Relaxed crystal structures

Ca(VO)2(PO4)2 (Fdd2), relaxed in HSE06:
{"group": "Fdd2", "cell": {"a": 11.748, "b": 15.845, "c": 7.177}, "sites": [["Ca", "8a", 0, 0, 0], ["V", "16b", 0.1106, 0.1185, 0.6052], ["P", "16b", 0.0004, 0.2085, 0.995], ["O", "16b", 0.0025, 0.0833, 0.4939], ["O", "16b", 0.0135, 0.1491, 0.8285], ["O", "16b", 0.0153, 0.3485, 0.6656], ["O", "16b", 0.1041, 0.2333, 0.4765], ["O", "16b", 0.1069, 0.2648, 0.0132]]}

ErVO3 (Pnma), relaxed in HSE06:
{"group": "Pnma", "cell": {"a": 5.633, "b": 7.487, "c": 5.215}, "sites": [["Er", "4c", 0.072, 0.25, 0.479], ["V", "4a", 0, 0, 0], ["O", "4c", 0.4534, 0.25, 0.6186], ["O", "8d", 0.1882, 0.5591, 0.694]]}

VPO4 (Cmcm), relaxed in HSE06:
{"group": "Cmcm", "cell": {"a": 5.229, "b": 7.829, "c": 6.309}, "sites": [["V", "4a", 0, 0, 0], ["P", "4c", 0, 0.3487, 0.25], ["O", "8f", 0, 0.2417, 0.05], ["O", "8g", 0.2436, 0.4638, 0.25]]}

PrVO3 (Pnma), relaxed in HSE06:
{"group": "Pnma", "cell": {"a": 5.643, "b": 7.716, "c": 5.487}, "sites": [["Pr", "4c", 0.0513, 0.25, 0.4871], ["V", "4a", 0, 0, 0], ["O", "4c", 0.4805, 0.25, 0.5819], ["O", "8d", 0.2092, 0.5436, 0.7082]]}

MnVO3 (Pnma), relaxed in HSE06:
{"group": "Pnma", "cell": {"a": 5.198, "b": 7.481, "c": 5.097}, "sites": [["Mn", "4c", 0.0469, 0.25, 0.4938], ["V", "4a", 0, 0, 0], ["O", "4c", 0.4516, 0.25, 0.6092], ["O", "8d", 0.2056, 0.557, 0.6813]]}

CrVO4 (C2/m), relaxed in HSE06:
{"group": "C2/m", "cell": {"a": 9.781, "b": 8.832, "c": 6.795, "beta": 107.17}, "sites": [["Cr", "4g", 0, 0.1794, 0], ["Cr", "4i", 0.2022, 0, 0.358], ["V", "4h", 0, 0.2521, 0.5], ["V", "4i", 0.2751, 0, 0.8989], ["O", "4i", 0.1396, 0, 0.0408], ["O", "4i", 0.2092, 0, 0.6422], ["O", "8j", 0.0461, 0.1534, 0.3006], ["O", "8j", 0.1343, 0.3417, 0.0285], ["O", "8j", 0.1429, 0.3539, 0.6083]]}

LiMnVO4 (Cmcm), relaxed in HSE06:
{"group": "Cmcm", "cell": {"a": 5.786, "b": 8.694, "c": 6.299}, "sites": [["Li", "4c", 0, 0.3388, 0.25], ["Mn", "4a", 0, 0, 0], ["V", "4c", 0, 0.6442, 0.25], ["O", "8f", 0, 0.2457, 0.5318], ["O", "8g", 0.2359, 0.5211, 0.25]]}

LiV(PO4)F (P-1), relaxed in HSE06:
{"group": "P-1", "cell": {"a": 5.167, "b": 5.302, "c": 7.311, "alpha": 106.95, "beta": 108.87, "gamma": 97.66}, "sites": [["Li", "2i", 0.271, 0.6193, 0.1875], ["V", "1a", 0, 0, 0], ["V", "1b", 0, 0, 0.5], ["P", "2i", 0.3231, 0.6404, 0.7636], ["O", "2i", 0.1318, 0.6676, 0.8906], ["O", "2i", 0.2478, 0.7848, 0.61], ["O", "2i", 0.3068, 0.3389, 0.6574], ["O", "2i", 0.3658, 0.2469, 0.0859], ["F", "2i", 0.1287, 0.9278, 0.2626]]}

Sr(VO)2(PO4)2 (Fdd2), relaxed in HSE06:
{"group": "Fdd2", "cell": {"a": 12.002, "b": 15.98, "c": 7.219}, "sites": [["Sr", "8a", 0, 0, 0], ["V", "16b", 0.1102, 0.1184, 0.6043], ["P", "16b", 0.0002, 0.2101, 0.995], ["O", "16b", 0.0043, 0.0838, 0.4948], ["O", "16b", 0.0128, 0.1517, 0.8278], ["O", "16b", 0.0153, 0.3464, 0.6656], ["O", "16b", 0.102, 0.2319, 0.4829], ["O", "16b", 0.1041, 0.2663, 0.0079]]}
